Relaxed point defects in CuSeNa (P4/nmm)

Each is one defect in a periodic cell, named by the atoms that it adds and removes. Nearby atoms may have rearranged, and its site needn't be the most stable one. Unless it was free, the lattice is the bulk crystal's, which may come from another functional.

One Se vacancy (Cu20Na20Se19), relaxed in r2SCAN+rVV10:
59
Lattice="4.0261 8.0521 -6.7936 4.0261 8.0521 6.7936 8.0521 -4.0261 6.7936" pbc="T T T"
Cu 4.036 8.003 -6.703
Na 6.028 8.063 -4.54
Na 4.021 6.023 -2.312
Na 8.105 6.036 -2.195
Se 6.022 8.052 -1.555
Se 6.038 12.058 -1.555
Se 6.04 4.024 -1.543
Se 2.016 4.019 -1.45
Cu 6.016 2.018 0.012
Cu 7.988 3.984 0.018
Cu 4.092 4.063 0.018
Cu 6.064 6.03 0.012
Cu 4.029 7.999 0.002
Cu 7.991 8.119 0.012
Cu 6.109 10.047 0.003
Cu 10.02 10.066 0.001
Cu 8.028 12.021 -0.004
Cu 1.287 2.015 0.067
Cu 10.793 6.033 0.067
Se 3.945 2.001 1.46
Se 8.029 2.001 1.548
Se 4.051 6.047 1.548
Se 8.135 6.046 1.46
Se 8.044 14.07 1.521
Se 8.047 10.079 1.584
Na 2.01 4.01 2.239
Na 10.071 4.038 2.239
Na 6.016 0.018 2.332
Na 6.04 4.024 2.321
Na 6.065 8.03 2.332
Na 10.078 8.037 2.254
Na 10.066 12.076 2.313
Na 4.04 1.999 4.436
Na 8.04 6.049 4.436
Na 8.053 1.996 4.522
Na 4.027 6.052 4.522
Na 12.085 10.077 4.482
Na 12.079 6.037 4.573
Na 8.002 10.064 4.599
Se 10.068 4.042 5.239
Se 10.084 8.048 5.238
Se 6.031 -0.019 5.334
Se 6.04 4.024 5.293
Se 6.049 8.067 5.334
Se 14.091 12.081 5.344
Cu 10.099 2.064 6.792
Cu 8.078 4.079 6.79
Cu 6.086 6.034 6.795
Cu 9.998 6.053 6.796
Cu 8.115 7.981 6.805
Cu 12.078 8.1 6.795
Cu 14.06 10.01 6.792
Cu 8.045 0.045 6.884
Se 8.062 2.03 8.314
Se 12.079 6.037 8.256
Se 8.059 6.021 8.378
Na 10.082 4.027 9.135
Na 14.076 8.047 9.135
Na 12.079 6.037 11.167
